Relaxed structures: Cmcm ZrGe2(010) on P63/mmc Ti2AlN(0001)

5 cells of ZrGe2(010) on 9 of Ti2AlN(0001), with [101] along [1-100]; the film is strained by +0.1% and −3.9% in the plane and +1.7% along its normal. The learned potential PET-MAD placed the film on the substrate, for up to three pairs of terminations. DFT then relaxed up to 6 Å on each side of the interface, with the rest of the substrate held and the rest of the film rigid, and the same atoms of each slab alone.

The interface (18 Al, 40 Ge, 18 N, 36 Ti and 20 Zr atoms), relaxed in r2SCAN+rVV10:
132
Lattice="0 5.1531 0 -13.3881 -2.5765 0 0 0 40.32" pbc="T T F"
Al -10.412 -0.862 6.638
Al -7.437 -0.862 6.638
Al -11.899 1.715 6.638
Al -8.924 1.715 6.638
Al -5.949 1.715 6.638
Al -2.974 1.715 6.638
Al 0.001 1.715 6.638
Al -4.462 4.291 6.638
Al -1.486 4.291 6.638
Ti -11.901 -1.719 8.866
Ti -10.413 0.858 8.866
Ti -7.438 0.858 8.866
Ti -4.463 0.858 8.866
Ti -1.488 0.858 8.866
Ti -8.926 3.434 8.866
Ti -5.95 3.434 8.866
Ti -2.975 3.434 8.866
Ti 0 3.434 8.866
N -11.902 0.001 10.037
N -8.927 0.001 10.037
N -5.951 0.001 10.037
N -2.976 0.001 10.037
N -0.001 0.001 10.037
N -10.414 2.577 10.037
N -7.439 2.577 10.037
N -4.464 2.577 10.037
N -1.489 2.577 10.037
Ti -10.414 -0.859 11.199
Ti -7.439 -0.859 11.199
Ti -4.464 -0.859 11.199
Ti -11.902 1.718 11.199
Ti -8.926 1.718 11.199
Ti -5.951 1.718 11.199
Ti -2.976 1.718 11.199
Ti -0.001 1.718 11.199
Ti -1.488 4.294 11.199
Al -11.9 -1.718 13.405
Al -8.925 -1.718 13.405
Al -10.413 0.859 13.405
Al -7.438 0.859 13.405
Al -4.463 0.859 13.405
Al -1.488 0.859 13.405
Al -5.95 3.435 13.405
Al -2.975 3.435 13.405
Al 0 3.435 13.405
Ti -13.385 -0.855 15.631
Ti -10.416 -0.854 15.631
Ti -7.431 -0.86 15.632
Ti -4.461 -0.853 15.635
Ti -11.9 1.725 15.645
Ti -8.929 1.712 15.64
Ti -5.951 1.724 15.635
Ti -2.983 1.717 15.631
Ti -1.486 4.288 15.639
N -11.901 0.014 16.8
N -8.939 -0.022 16.765
N -5.965 0.011 16.811
N -3.001 -0.01 16.792
N -0.001 0.009 16.817
N -10.415 2.585 16.817
N -7.414 2.568 16.794
N -4.45 2.587 16.814
N -1.475 2.554 16.765
Ti -11.904 -1.697 17.948
Ti -1.54 0.811 17.938
Ti -8.88 3.387 17.939
Ti -7.509 0.823 17.98
Ti -13.376 0.859 17.994
Ti -10.427 0.858 17.997
Ti -4.531 0.877 17.978
Ti -2.904 3.398 17.98
Ti -5.886 3.454 17.974
Ge -3.927 -0.549 19.974
Ge -9.215 -0.424 19.994
Ge -11.894 2.011 19.97
Ge -6.466 2.025 19.972
Ge -1.181 2.15 19.993
Zr -11.891 -0.469 20.904
Zr -6.559 -0.503 20.899
Zr -9.209 2.067 20.889
Zr -3.837 2.071 20.897
Zr -1.188 4.643 20.891
Ge -13.231 -1.782 23.081
Ge -10.552 -1.783 23.086
Ge -13.231 0.796 23.093
Ge -10.553 0.795 23.089
Ge -7.875 0.788 23.091
Ge -5.197 0.784 23.09
Ge -2.519 0.784 23.091
Ge -7.877 3.361 23.085
Ge -5.199 3.361 23.095
Ge -2.519 3.365 23.087
Zr -9.214 -0.499 25.296
Zr -3.859 -0.499 25.296
Zr -11.892 2.078 25.296
Zr -6.537 2.078 25.296
Zr -1.182 2.078 25.296
Ge -11.892 -0.5 26.074
Ge -6.536 -0.5 26.074
Ge -9.214 2.077 26.074
Ge -3.859 2.077 26.074
Ge -1.181 4.653 26.074
Ge -10.55 -1.785 27.818
Ge -13.227 0.792 27.818
Ge -7.872 0.792 27.818
Ge -2.517 0.792 27.818
Ge -5.195 3.368 27.818
Zr -13.227 -1.785 28.595
Zr -10.55 0.791 28.595
Zr -5.194 0.792 28.595
Zr -7.872 3.368 28.595
Zr -2.517 3.368 28.595
Ge -11.89 -0.495 30.795
Ge -9.21 -0.497 30.798
Ge -6.534 -0.495 30.795
Ge -3.854 -0.497 30.798
Ge -11.887 2.079 30.798
Ge -9.212 2.082 30.795
Ge -6.532 2.079 30.798
Ge -3.857 2.082 30.795
Ge -1.177 2.079 30.798
Ge -1.179 4.658 30.795
Zr -10.554 -1.784 32.972
Zr -13.232 0.793 32.972
Zr -7.877 0.793 32.972
Zr -2.522 0.793 32.972
Zr -5.199 3.369 32.972
Ge -13.229 -1.783 33.739
Ge -10.552 0.793 33.739
Ge -5.197 0.793 33.739
Ge -7.874 3.37 33.739
Ge -2.519 3.37 33.739

The strained slab of Cmcm ZrGe2(010) alone (40 Ge and 20 Zr atoms), relaxed in r2SCAN+rVV10:
60
Lattice="0 5.1531 0 -13.3881 -2.5765 0 0 0 26.88" pbc="T T F"
Ge -9.215 -0.493 6.747
Ge -6.535 2.083 6.746
Ge -1.181 2.083 6.739
Ge -3.86 -0.494 6.754
Ge -11.889 2.083 6.752
Zr -11.893 -0.493 7.457
Zr -6.537 -0.493 7.455
Zr -9.212 2.083 7.454
Zr -3.857 2.083 7.457
Zr -1.181 4.66 7.455
Ge -13.229 -1.782 9.656
Ge -10.552 -1.782 9.658
Ge -13.229 0.795 9.658
Ge -10.551 0.796 9.655
Ge -7.874 0.795 9.658
Ge -5.197 0.795 9.656
Ge -2.519 0.795 9.658
Ge -7.874 3.372 9.656
Ge -5.197 3.372 9.658
Ge -2.518 3.373 9.656
Zr -9.213 -0.493 11.852
Zr -3.858 -0.493 11.852
Zr -11.891 2.083 11.852
Zr -6.536 2.083 11.852
Zr -1.181 2.083 11.852
Ge -11.891 -0.495 12.63
Ge -6.535 -0.495 12.63
Ge -9.213 2.082 12.63
Ge -3.858 2.082 12.63
Ge -1.18 4.658 12.63
Ge -10.549 -1.779 14.375
Ge -13.226 0.797 14.375
Ge -7.871 0.797 14.375
Ge -2.516 0.797 14.375
Ge -5.194 3.374 14.375
Zr -13.226 -1.78 15.152
Zr -10.549 0.797 15.152
Zr -5.194 0.797 15.152
Zr -7.871 3.373 15.152
Zr -2.516 3.373 15.152
Ge -11.889 -0.49 17.351
Ge -9.209 -0.492 17.355
Ge -6.533 -0.49 17.351
Ge -3.853 -0.492 17.355
Ge -11.886 2.084 17.355
Ge -9.211 2.087 17.351
Ge -6.531 2.084 17.355
Ge -3.856 2.087 17.351
Ge -1.176 2.084 17.355
Ge -1.178 4.663 17.351
Zr -10.553 -1.779 19.528
Zr -13.231 0.798 19.528
Zr -7.876 0.798 19.528
Zr -2.521 0.798 19.528
Zr -5.198 3.374 19.528
Ge -13.228 -1.778 20.296
Ge -10.551 0.799 20.296
Ge -5.196 0.798 20.296
Ge -7.873 3.375 20.296
Ge -2.518 3.375 20.296

The strained slab of Cmcm ZrGe2(010) alone (40 Ge and 20 Zr atoms), relaxed in r2SCAN+rVV10:
60
Lattice="0 5.1531 0 -13.3881 -2.5765 0 0 0 25.92" pbc="T T F"
Ge -9.994 -0.462 6.528
Ge -7.309 -0.462 6.547
Ge -4.636 -0.462 6.523
Ge -12.665 2.112 6.523
Ge -7.311 2.114 6.516
Ge -1.962 2.115 6.513
Ge -12.663 -0.462 6.552
Ge -9.993 2.111 6.551
Ge -4.635 2.114 6.56
Ge -1.96 4.689 6.551
Zr -11.329 0.825 8.88
Zr -5.974 0.824 8.876
Zr -0.618 0.825 8.872
Zr -8.651 3.4 8.873
Zr -3.296 3.401 8.877
Ge -11.329 -1.752 9.474
Ge -8.651 0.824 9.475
Ge -3.296 0.824 9.475
Ge -5.974 3.401 9.475
Ge -0.619 3.402 9.474
Ge -12.668 -0.464 11.285
Ge -7.312 -0.464 11.285
Ge -9.99 2.112 11.285
Ge -4.635 2.112 11.285
Ge -1.957 4.689 11.285
Zr -9.99 -0.464 12.061
Zr -4.635 -0.464 12.061
Zr -12.668 2.112 12.061
Zr -7.312 2.112 12.061
Zr -1.957 2.112 12.061
Ge -11.329 -1.754 14.258
Ge -11.331 0.821 14.262
Ge -8.651 0.823 14.258
Ge -5.975 0.821 14.262
Ge -3.296 0.823 14.258
Ge -0.62 0.821 14.262
Ge -8.653 3.398 14.262
Ge -5.974 3.399 14.258
Ge -3.298 3.398 14.262
Ge -0.619 3.399 14.258
Zr -12.672 -0.465 16.441
Zr -7.316 -0.466 16.441
Zr -9.994 2.111 16.441
Zr -4.639 2.111 16.441
Zr -1.961 4.688 16.441
Ge -9.992 -0.466 17.27
Ge -4.636 -0.466 17.27
Ge -12.669 2.111 17.27
Ge -7.314 2.111 17.27
Ge -1.959 2.111 17.27
Zr -11.33 -1.755 19.31
Zr -8.652 0.822 19.31
Zr -3.297 0.822 19.31
Zr -5.975 3.398 19.31
Zr -0.619 3.398 19.31
Ge -11.329 0.821 19.372
Ge -5.974 0.821 19.372
Ge -0.618 0.821 19.372
Ge -8.651 3.397 19.372
Ge -3.296 3.397 19.372

The interface (18 Al, 40 Ge, 18 N, 36 Ti and 20 Zr atoms), relaxed in r2SCAN+rVV10:
132
Lattice="0 5.1531 0 -13.3881 -2.5765 0 0 0 40.32" pbc="T T F"
Al -10.412 -0.862 6.653
Al -7.437 -0.862 6.653
Al -11.899 1.715 6.653
Al -8.924 1.715 6.653
Al -5.949 1.715 6.653
Al -2.974 1.715 6.653
Al 0.001 1.715 6.653
Al -4.462 4.291 6.653
Al -1.486 4.291 6.653
Ti -11.901 -1.719 8.88
Ti -10.413 0.858 8.88
Ti -7.438 0.858 8.88
Ti -4.463 0.858 8.88
Ti -1.488 0.858 8.88
Ti -8.926 3.434 8.88
Ti -5.95 3.434 8.88
Ti -2.975 3.434 8.88
Ti 0 3.434 8.88
N -11.902 0.001 10.052
N -8.927 0.001 10.052
N -5.951 0.001 10.052
N -2.976 0.001 10.052
N -0.001 0.001 10.052
N -10.414 2.577 10.052
N -7.439 2.577 10.052
N -4.464 2.577 10.052
N -1.489 2.577 10.052
Ti -10.414 -0.859 11.213
Ti -7.439 -0.859 11.213
Ti -4.464 -0.859 11.213
Ti -11.902 1.718 11.213
Ti -8.926 1.718 11.213
Ti -5.951 1.718 11.213
Ti -2.976 1.718 11.213
Ti -0.001 1.718 11.213
Ti -1.488 4.294 11.213
Al -11.9 -1.718 13.419
Al -8.925 -1.718 13.419
Al -10.413 0.859 13.419
Al -7.438 0.859 13.419
Al -4.463 0.859 13.419
Al -1.488 0.859 13.419
Al -5.95 3.435 13.419
Al -2.975 3.435 13.419
Al 0 3.435 13.419
Ti -7.442 -0.874 15.639
Ti -10.422 -0.841 15.643
Ti -8.926 1.718 15.639
Ti -5.946 1.701 15.641
Ti -2.97 1.73 15.643
Ti -4.464 4.29 15.637
Ti -11.915 1.72 15.672
Ti 0 1.741 15.676
Ti -1.473 4.295 15.668
N -8.912 0.002 16.802
N -5.933 -0.027 16.777
N -2.975 0.007 16.786
N 0 0.008 16.84
N -10.421 2.587 16.792
N -7.455 2.558 16.783
N -4.479 2.573 16.807
N -11.91 0.024 16.854
N -1.476 2.596 16.854
Ti -3.006 3.441 17.941
Ti -11.911 -1.71 17.958
Ti -8.972 -1.705 17.965
Ti -7.361 0.806 17.951
Ti -10.372 0.879 17.963
Ti -4.431 0.857 17.979
Ti -1.487 0.858 17.952
Ti -6.017 3.386 17.958
Ti -13.381 0.907 18.109
Ge -2.772 1.898 19.946
Ge -10.739 -0.626 19.975
Ge -8.126 2.054 20.029
Ge -5.385 -0.495 20.062
Zr -8.108 -0.545 20.728
Zr -0.06 1.716 20.699
Zr -2.703 4.516 20.731
Zr -10.805 2 20.768
Zr -5.428 2.045 20.783
Ge -0.066 4.309 21.397
Ge -11.921 0.354 22.832
Ge -6.675 0.549 22.842
Ge -1.422 0.61 22.948
Ge -4.004 3.146 22.87
Ge -9.394 3.168 22.851
Zr -12.094 -2.128 23.852
Zr -4.054 0.543 23.873
Zr -9.34 0.586 23.883
Zr -6.722 3.14 23.873
Zr -1.327 3.148 23.853
Ge -10.716 -0.751 26.043
Ge -8.04 -0.752 26.046
Ge -5.36 -0.751 26.043
Ge -10.717 1.825 26.046
Ge -8.038 1.826 26.043
Ge -5.362 1.825 26.046
Ge -2.683 1.826 26.043
Ge -0.007 1.825 26.046
Ge -2.684 4.401 26.046
Ge -0.005 4.403 26.043
Zr -12.058 0.537 28.244
Zr -6.702 0.537 28.244
Zr -1.347 0.537 28.244
Zr -9.38 3.114 28.244
Zr -4.025 3.114 28.244
Ge -12.057 -2.041 29.022
Ge -9.38 0.536 29.022
Ge -4.024 0.536 29.022
Ge -6.702 3.112 29.022
Ge -1.347 3.113 29.022
Ge -8.042 -0.751 30.835
Ge -10.72 1.825 30.835
Ge -5.365 1.825 30.835
Ge -0.01 1.825 30.835
Ge -2.687 4.402 30.835
Zr -10.721 -0.751 31.429
Zr -5.366 -0.751 31.429
Zr -8.043 1.825 31.429
Zr -2.688 1.825 31.429
Zr -0.01 4.402 31.429
Ge -12.056 -2.037 33.731
Ge -12.06 0.542 33.749
Ge -9.379 0.54 33.731
Ge -6.705 0.542 33.749
Ge -4.024 0.54 33.731
Ge -1.349 0.542 33.749
Ge -9.382 3.119 33.749
Ge -6.701 3.116 33.731
Ge -4.027 3.119 33.749
Ge -1.346 3.116 33.731

The strained slab of Cmcm ZrGe2(010) alone (40 Ge and 20 Zr atoms), relaxed in r2SCAN+rVV10:
60
Lattice="0 5.1531 0 -13.3881 -2.5765 0 0 0 25.92" pbc="T T F"
Ge -10.722 -0.703 6.426
Ge -5.367 -0.703 6.426
Ge -8.044 1.873 6.426
Ge -2.689 1.873 6.426
Ge -0.011 4.45 6.426
Zr -8.044 -0.703 6.507
Zr -10.722 1.874 6.507
Zr -5.367 1.874 6.507
Zr -0.012 1.874 6.507
Zr -2.689 4.45 6.507
Ge -12.062 0.587 8.605
Ge -6.707 0.587 8.605
Ge -1.351 0.587 8.605
Ge -9.384 3.163 8.605
Ge -4.029 3.163 8.605
Zr -12.062 -1.99 9.479
Zr -9.384 0.587 9.479
Zr -4.029 0.587 9.479
Zr -6.706 3.163 9.478
Zr -1.351 3.163 9.478
Ge -10.722 -0.701 11.663
Ge -8.046 -0.702 11.666
Ge -5.367 -0.701 11.663
Ge -10.723 1.874 11.666
Ge -8.044 1.876 11.663
Ge -5.368 1.875 11.666
Ge -2.689 1.876 11.663
Ge -0.013 1.875 11.666
Ge -2.691 4.451 11.666
Ge -0.011 4.452 11.663
Zr -12.064 0.587 13.864
Zr -6.709 0.587 13.864
Zr -1.353 0.587 13.864
Zr -9.386 3.163 13.864
Zr -4.031 3.163 13.864
Ge -12.063 -1.991 14.642
Ge -9.386 0.586 14.642
Ge -4.031 0.586 14.642
Ge -6.708 3.162 14.642
Ge -1.353 3.162 14.642
Ge -8.049 -0.702 16.456
Ge -10.726 1.875 16.456
Ge -5.371 1.875 16.456
Ge -0.016 1.875 16.456
Ge -2.693 4.451 16.456
Zr -10.727 -0.702 17.05
Zr -5.372 -0.702 17.05
Zr -8.049 1.875 17.05
Zr -2.694 1.875 17.05
Zr -0.017 4.451 17.05
Ge -12.063 -1.987 19.352
Ge -12.066 0.592 19.37
Ge -9.385 0.589 19.352
Ge -6.711 0.592 19.37
Ge -4.03 0.589 19.352
Ge -1.356 0.592 19.37
Ge -9.389 3.168 19.37
Ge -6.707 3.166 19.352
Ge -4.033 3.168 19.37
Ge -1.352 3.166 19.352
